Relaxed point defects in Sr2BeN2 (I4/mmm)

Each is one defect in a periodic cell, named by the atoms that it adds and removes. Nearby atoms may have rearranged, and its site needn't be the most stable one. Unless it was free, the lattice is the bulk crystal's, which may come from another functional.

One N vacancy (Be12N23Sr24), relaxed in r2SCAN:
59
Lattice="7.63 -7.63 0 -1.9075 -9.5375 -5.9181 3.815 19.075 0" pbc="T T T"
Be 5.722 -13.376 -5.902
Be 1.884 -9.538 -5.902
Be 1.918 -5.712 -5.904
Be 5.712 -1.918 -5.904
Be 5.746 1.908 -5.902
Be 1.908 5.746 -5.902
Be 5.722 5.722 -5.903
N 5.72 -13.38 -4.355
N 1.879 -9.54 -4.355
N 5.716 -9.544 -4.384
N 1.909 -5.721 -4.361
N 5.721 -5.721 -4.38
N 1.909 -1.909 -4.38
N 5.721 -1.909 -4.361
N 1.914 1.914 -4.384
N 5.75 1.91 -4.355
N 5.722 5.722 -4.359
N 1.91 5.75 -4.355
Sr 3.831 -11.429 -4.106
Sr 3.833 -7.627 -4.112
Sr 0.093 -7.537 -4.112
Sr 0.003 -3.797 -4.112
Sr 3.815 -3.815 -4.106
Sr 7.627 -3.833 -4.112
Sr 7.537 -0.093 -4.112
Sr 0 0 -4.134
Sr 3.797 -0.003 -4.112
Sr 3.799 3.799 -4.106
Sr 7.544 3.901 -4.108
Sr 3.901 7.544 -4.108
Sr 5.718 -5.718 -1.775
Sr 1.912 -1.912 -1.775
Sr 5.71 -1.92 -1.759
Sr 1.914 1.914 -1.777
Sr 5.721 1.9 -1.777
Sr 1.9 5.721 -1.777
Sr 9.545 5.724 -1.777
Sr 5.724 9.545 -1.777
Sr 9.531 9.531 -1.777
Sr 5.735 13.364 -1.759
Sr 5.722 5.722 -1.743
Sr 1.907 9.537 -1.707
N 0 0 -1.575
N 7.655 0.025 -1.554
N 7.651 3.794 -1.552
N 3.794 7.651 -1.552
N 3.79 11.42 -1.554
N 3.815 -3.815 -1.521
N 7.627 -3.81 -1.527
N 3.82 -0.003 -1.527
N 3.821 3.821 -1.525
N 7.624 7.624 -1.525
N 7.625 11.448 -1.527
N 3.818 15.255 -1.527
Be 0 0 -0.083
Be 7.634 0.004 -0.008
Be 7.635 3.81 -0.004
Be 3.81 7.635 -0.004
Be 3.811 11.441 -0.008
